Relaxed structures: Cmcm La3TaO7(110) on Fm-3m CaF2(111)

1 cell of La3TaO7(110) on 4 of CaF2(111), with [1-10] along [1-21]; the film is strained by −1.0% and −1.3% in the plane and +0.9% along its normal. The learned potential PET-MAD placed the film on the substrate, for up to three pairs of terminations. DFT then relaxed up to 6 Å on each side of the interface, with the rest of the substrate held and the rest of the film rigid, and the same atoms of each slab alone.

The strained slab of Cmcm La3TaO7(110) alone (18 La, 42 O and 6 Ta atoms), relaxed in r2SCAN+rVV10:
66
Lattice="0 6.6465 0 -7.6747 0 0 0 0 32" pbc="T T F"
La -6.083 5.323 6.917
O -7.645 6.637 7.185
O -4.235 0.007 7.393
La -3.54 2.141 7.421
O -5.665 3.088 7.747
O -1.682 3.416 7.818
O -6.135 5.268 9.317
La -0.088 0.529 9.399
O -3.804 3.805 9.446
O -2.376 1.515 9.531
Ta -1.842 3.521 9.717
Ta -5.715 3.344 9.751
La -3.877 6.28 9.806
O -5.46 1.461 10.029
O -1.59 5.387 9.961
O -7.643 3.022 10.076
O -2.147 3.426 11.734
O -5.484 3.729 11.661
O -7.64 0.272 11.825
O -3.842 6.623 12.112
La -0.007 4.615 12.387
La -5.76 1.296 12.852
La -1.922 1.293 12.854
La -3.843 4.62 13.321
O -0.001 2.589 13.516
O -3.834 2.361 13.849
O -6.052 5.501 14.062
O -1.648 5.491 14.061
O -6.03 1.137 15.622
O -1.629 1.131 15.617
O -3.841 6.141 15.57
La -0.003 2.962 15.826
Ta -5.76 5.865 16.004
Ta -1.922 5.864 16.003
La -3.839 2.119 16.181
O -5.485 3.945 16.379
O -2.215 3.951 16.386
O -0.005 5.575 16.433
O -5.474 6.225 17.947
O -2.2 6.242 17.945
O -0.006 2.721 18.159
O -3.842 2.492 18.491
La -0.007 0.463 18.69
La -5.76 3.79 19.155
La -1.922 3.787 19.157
La -3.843 0.468 19.624
O -0.001 5.083 19.818
O -3.806 4.816 20.176
O -1.647 1.347 20.338
O -5.989 1.661 20.279
O -3.805 2.057 21.913
O -1.626 3.62 21.926
O -5.434 6.328 22.028
La -0.045 5.433 22.162
Ta -5.662 1.546 22.294
Ta -1.863 1.734 22.254
O -6.232 3.557 22.508
O -7.635 1.264 22.55
La -3.928 4.551 22.594
O -2.295 6.465 22.664
O -5.512 1.629 24.184
O -1.819 2.006 24.248
La -7.356 2.949 24.572
O -0.4 5.069 24.584
O -3.798 5.098 24.798
La -2.24 6.396 25.079

The interface (24 Ca, 48 F, 18 La, 42 O and 6 Ta atoms), relaxed in r2SCAN+rVV10:
138
Lattice="0 6.6465 0 -7.6747 0 0 0 0 53.76" pbc="T T F"
F -7.67 0.002 7.279
F -3.833 0.002 7.279
F -5.752 3.325 7.279
F -1.914 3.325 7.279
Ca -5.754 1.106 8.088
Ca -1.917 1.106 8.088
Ca -7.673 4.429 8.088
Ca -3.835 4.429 8.088
F -7.67 2.216 8.878
F -3.833 2.216 8.878
F -5.752 5.539 8.878
F -1.914 5.539 8.878
F -5.756 1.107 10.421
F -1.918 1.107 10.421
F -3.837 4.431 10.421
F 0 4.431 10.421
Ca -3.841 2.215 11.205
Ca -0.004 2.215 11.205
Ca -5.76 5.538 11.205
Ca -1.922 5.538 11.205
F -5.756 3.322 11.993
F -1.919 3.322 11.993
F -3.837 6.645 11.993
F 0 6.645 11.993
F -3.837 2.216 13.564
F 0 2.216 13.564
F -5.756 5.539 13.564
F -1.919 5.539 13.564
Ca -3.837 0 14.348
Ca 0 0 14.348
Ca -5.756 3.323 14.348
Ca -1.919 3.323 14.348
F -5.756 1.108 15.131
F -1.919 1.108 15.131
F -3.837 4.431 15.131
F 0 4.431 15.131
F -3.837 0 16.698
F 0 0 16.698
F -5.756 3.323 16.698
F -1.919 3.323 16.698
Ca -5.756 1.108 17.481
Ca -1.919 1.108 17.481
Ca -3.837 4.431 17.481
Ca 0 4.431 17.481
F -3.837 2.216 18.264
F 0 2.216 18.264
F -5.756 5.539 18.264
F -1.919 5.539 18.264
F -5.753 1.105 19.831
F -1.913 1.097 19.816
F -7.66 4.428 19.828
F -3.842 4.448 19.835
Ca -3.804 2.236 20.619
Ca -0.011 2.21 20.609
Ca -5.752 5.548 20.579
Ca -1.926 5.518 20.629
F -3.805 0.07 21.412
F -5.742 3.29 21.399
F -1.899 3.313 21.374
F -0.034 6.623 21.396
F -5.702 5.563 22.832
F -0.019 2.171 22.96
F -2.017 5.464 23.004
F -3.754 2.313 23.072
Ca -3.855 0.06 23.724
Ca -5.771 3.321 23.689
Ca -7.626 6.588 23.686
Ca -1.8 3.312 23.915
F -7.534 4.471 24.443
F -5.765 1.112 24.5
F -1.8 0.851 24.731
F -4.344 4.75 24.86
O -2.141 3.288 26.067
La -3.664 4.348 27.211
La -1.551 1.487 27.334
O -2.252 5.998 27.808
O -3.7 2.182 28.186
O -7.122 1.723 28.357
O -1.601 2.938 29.613
O -7.009 4.477 29.746
O -3.902 4.479 29.697
La -5.539 6.43 29.862
Ta -7.375 2.594 30.067
Ta -3.524 2.554 30.126
La -1.607 5.563 30.135
O -3.299 0.656 30.512
O -5.438 2.289 30.516
O -7.65 0.628 30.661
O -7.647 2.911 32.024
O -3.243 2.937 32.027
O -5.448 6.105 32.089
O -1.668 5.815 32.447
La -5.467 3.835 32.71
La -7.382 0.512 33.177
La -3.546 0.516 33.175
La -1.629 3.84 33.644
O -5.462 1.809 33.838
O -1.62 1.58 34.172
O -7.108 4.711 34.384
O -3.837 4.721 34.384
O -7.089 0.35 35.94
O -3.815 0.357 35.945
O -1.627 5.361 35.893
La -5.463 2.182 36.149
Ta -7.383 5.084 36.326
Ta -3.546 5.084 36.327
La -1.624 1.339 36.504
O -3.27 3.165 36.702
O 0 3.17 36.708
O -5.465 4.795 36.756
O -3.259 5.445 38.269
O -7.66 5.462 38.268
O -5.467 1.941 38.482
O -1.628 1.712 38.814
La -5.467 6.329 39.012
La -7.382 3.006 39.48
La -3.546 3.01 39.477
La -1.629 6.334 39.946
O -5.462 4.303 40.141
O -7.073 0.553 40.62
O -3.811 0.614 40.61
O -1.599 4.066 40.566
O -3.805 2.89 42.032
O -1.591 1.231 42.091
O -7.115 2.865 42.104
Ta -7.362 0.967 42.519
La -5.437 4.601 42.499
Ta -3.515 0.92 42.577
La -1.673 3.752 42.797
O -3.168 5.673 42.862
O -5.428 0.596 43.032
O -0.048 5.691 42.977
O -3.23 1.69 44.309
O -7.569 1.377 44.415
O -6.059 4.194 44.849
La -5.376 2.013 45.234
La -7.439 5.86 45.472
O -6.041 0.352 46.513

The strained slab of Cmcm La3TaO7(110) alone (18 La, 42 O and 6 Ta atoms), relaxed in r2SCAN+rVV10:
66
Lattice="0 6.6465 0 -7.6747 0 0 0 0 33.6" pbc="T T F"
O -2.155 3.162 6.571
La -3.583 4.284 7.618
La -1.509 1.482 7.872
O -2.179 5.947 8.235
O -3.694 2.144 8.667
O -7.055 1.715 8.85
O -1.569 2.906 10.075
O -3.863 4.463 10.102
O -6.991 4.465 10.248
La -5.517 6.412 10.323
Ta -3.511 2.543 10.587
Ta -7.346 2.578 10.557
La -1.592 5.542 10.599
O -3.269 0.644 10.974
O -5.409 2.283 11.013
O -7.627 0.611 11.133
O -7.622 2.884 12.511
O -3.21 2.955 12.481
O -5.413 6.089 12.554
O -1.645 5.802 12.917
La -5.442 3.821 13.182
La -7.357 0.498 13.649
La -3.521 0.502 13.647
La -1.604 3.826 14.116
O -5.437 1.795 14.311
O -1.595 1.567 14.644
O -7.083 4.697 14.856
O -3.812 4.707 14.857
O -7.064 0.336 16.412
O -3.79 0.343 16.417
O -1.602 5.347 16.365
La -5.438 2.168 16.621
Ta -7.358 5.07 16.798
Ta -3.521 5.07 16.799
La -1.599 1.325 16.976
O -7.65 3.156 17.181
O -3.245 3.151 17.174
O -5.44 4.781 17.228
O -7.635 5.448 18.74
O -3.234 5.431 18.742
O -5.442 1.927 18.954
O -1.603 1.698 19.286
La -5.442 6.315 19.485
La -3.521 2.996 19.95
La -7.357 2.992 19.952
La -1.604 6.32 20.419
O -5.437 4.289 20.613
O -1.574 4.052 21.039
O -7.048 0.539 21.092
O -3.786 0.6 21.082
O -3.78 2.876 22.504
O -1.566 1.217 22.563
O -7.09 2.852 22.576
Ta -3.49 0.906 23.049
Ta -7.337 0.953 22.991
La -5.412 4.587 22.972
La -1.648 3.739 23.269
O -3.143 5.66 23.334
O -0.023 5.677 23.449
O -5.403 0.582 23.505
O -3.205 1.677 24.782
O -7.544 1.363 24.888
O -6.034 4.181 25.321
La -5.351 1.999 25.706
La -7.414 5.846 25.944
O -6.016 0.338 26.985

The interface (24 Ca, 48 F, 18 La, 42 O and 6 Ta atoms), relaxed in r2SCAN+rVV10:
138
Lattice="0 6.6465 0 -7.6747 0 0 0 0 53.76" pbc="T T F"
F -7.67 0.002 6.906
F -3.833 0.002 6.906
F -5.752 3.325 6.906
F -1.914 3.325 6.906
Ca -5.754 1.106 7.715
Ca -1.917 1.106 7.715
Ca -7.673 4.429 7.715
Ca -3.835 4.429 7.715
F -7.67 2.216 8.505
F -3.833 2.216 8.505
F -5.752 5.539 8.505
F -1.914 5.539 8.505
F -5.756 1.107 10.048
F -1.918 1.107 10.048
F -3.837 4.431 10.048
F 0 4.431 10.048
Ca -3.841 2.215 10.832
Ca -0.004 2.215 10.832
Ca -5.76 5.538 10.832
Ca -1.922 5.538 10.832
F -5.756 3.322 11.62
F -1.919 3.322 11.62
F -3.837 6.645 11.62
F 0 6.645 11.62
F -3.837 2.216 13.191
F 0 2.216 13.191
F -5.756 5.539 13.191
F -1.919 5.539 13.191
Ca -3.837 0 13.975
Ca 0 0 13.975
Ca -5.756 3.323 13.975
Ca -1.919 3.323 13.975
F -5.756 1.108 14.758
F -1.919 1.108 14.758
F -3.837 4.431 14.758
F 0 4.431 14.758
F -3.837 0 16.325
F 0 0 16.325
F -5.756 3.323 16.325
F -1.919 3.323 16.325
Ca -5.756 1.108 17.108
Ca -1.919 1.108 17.108
Ca -3.837 4.431 17.108
Ca 0 4.431 17.108
F -3.837 2.216 17.891
F 0 2.216 17.891
F -5.756 5.539 17.891
F -1.919 5.539 17.891
F -5.763 1.096 19.446
F -1.922 1.11 19.46
F -3.834 4.447 19.461
F -0.017 4.427 19.456
Ca -0.001 2.218 20.235
Ca -1.936 5.544 20.212
Ca -3.861 2.23 20.254
Ca -5.739 5.524 20.25
F -3.86 0.074 21.048
F -5.769 3.303 20.996
F -1.945 3.308 21.045
F -7.652 6.616 21.003
F -2.003 5.573 22.486
F -0.021 2.179 22.576
F -5.628 5.45 22.606
F -3.885 2.307 22.727
Ca -0.053 6.584 23.263
Ca -3.802 0.037 23.414
Ca -1.931 3.352 23.381
Ca -5.871 3.319 23.473
F -0.131 4.487 24.021
F -5.868 0.88 24.205
F -1.848 1.123 24.221
F -3.333 4.776 24.654
O -5.657 3.32 25.631
La -6.477 1.479 26.693
La -4.403 4.37 27.082
O -5.717 6.102 27.349
O -4.844 2.304 28.142
O -0.237 1.695 28.402
O -4.62 4.56 29.618
O -2.477 3.022 29.663
O -0.237 4.481 29.805
La -6.353 6.351 29.802
Ta -4.387 2.596 30.08
Ta -0.616 2.581 30.096
La -2.42 5.63 30.194
O -4.107 0.692 30.369
O -6.301 2.359 30.525
O -0.826 0.639 30.702
O -4.13 2.923 32.005
O -0.854 2.891 32.056
O -6.265 6.088 32.13
O -2.534 5.79 32.403
La -6.334 3.819 32.711
La -4.413 0.5 33.177
La -0.575 0.496 33.179
La -2.496 3.824 33.645
O -6.329 1.793 33.84
O -2.487 1.564 34.173
O -4.705 4.705 34.386
O -0.301 4.695 34.386
O -4.683 0.341 35.947
O -0.282 0.334 35.942
O -2.494 5.345 35.895
La -6.331 2.166 36.15
Ta -4.413 5.068 36.328
Ta -0.575 5.068 36.328
La -2.492 1.323 36.506
O -4.138 3.149 36.703
O -0.868 3.154 36.71
O -6.333 4.779 36.758
O -4.127 5.429 38.271
O -0.852 5.446 38.27
O -6.334 1.925 38.483
O -2.495 1.696 38.815
La -6.334 6.313 39.014
La -4.413 2.994 39.479
La -0.575 2.99 39.481
La -2.496 6.318 39.948
O -6.329 4.287 40.143
O -2.437 4.05 40.536
O -0.278 0.539 40.632
O -4.7 0.578 40.617
O -4.678 2.844 42.001
O -2.463 1.127 42.085
O -0.253 2.815 42.194
La -6.26 4.543 42.389
Ta -0.539 0.918 42.549
Ta -4.434 0.904 42.581
O -4.08 5.642 42.848
La -2.513 3.794 42.869
O -6.314 0.464 42.99
O -0.785 5.584 42.993
O -4.013 1.712 44.3
O -1.023 1.251 44.43
O -1.879 4.042 45.294
La -0.562 5.808 45.502
La -2.59 1.999 46.007
O -1.68 0.239 46.921

The strained slab of Cmcm La3TaO7(110) alone (18 La, 42 O and 6 Ta atoms), relaxed in r2SCAN+rVV10:
66
Lattice="0 6.6465 0 -7.6747 0 0 0 0 34.56" pbc="T T F"
O -5.522 3.253 6.638
La -6.441 1.48 7.591
La -4.43 4.311 8.119
O -5.729 6.093 8.319
O -4.883 2.249 9.15
O -0.189 1.755 9.31
O -2.498 2.999 10.598
O -4.65 4.536 10.601
La -6.368 6.359 10.742
O -0.259 4.483 10.752
Ta -0.626 2.579 11.028
Ta -4.403 2.569 11.065
La -2.437 5.604 11.168
O -4.123 0.672 11.376
O -6.319 2.348 11.505
O -0.85 0.639 11.607
O -4.138 2.924 12.977
O -0.875 2.892 12.993
O -6.293 6.088 13.085
O -2.535 5.794 13.37
La -6.349 3.819 13.666
La -4.428 0.5 14.132
La -0.59 0.496 14.134
La -2.511 3.824 14.6
O -6.344 1.793 14.795
O -2.502 1.564 15.128
O -4.72 4.705 15.341
O -0.316 4.695 15.341
O -2.509 5.345 16.85
O -4.698 0.341 16.901
O -0.297 0.334 16.897
La -6.346 2.166 17.106
Ta -4.428 5.068 17.283
Ta -0.59 5.068 17.283
La -2.507 1.323 17.461
O -4.153 3.149 17.659
O -0.883 3.155 17.665
O -6.348 4.779 17.713
O -4.142 5.429 19.226
O -0.867 5.446 19.225
O -6.349 1.925 19.439
O -2.51 1.696 19.77
La -6.349 6.313 19.969
La -4.428 2.994 20.434
La -0.59 2.99 20.437
La -2.511 6.318 20.903
O -6.344 4.287 21.098
O -2.452 4.051 21.491
O -0.293 0.539 21.587
O -4.715 0.578 21.572
O -2.478 1.127 23.04
O -4.693 2.844 22.956
O -0.268 2.815 23.149
La -6.275 4.543 23.345
Ta -4.449 0.904 23.536
Ta -0.554 0.918 23.504
La -2.528 3.795 23.824
O -4.095 5.642 23.803
O -6.329 0.464 23.945
O -0.8 5.584 23.948
O -4.028 1.712 25.256
O -1.038 1.251 25.385
O -1.893 4.042 26.249
La -0.577 5.808 26.458
La -2.605 1.999 26.962
O -1.695 0.239 27.876
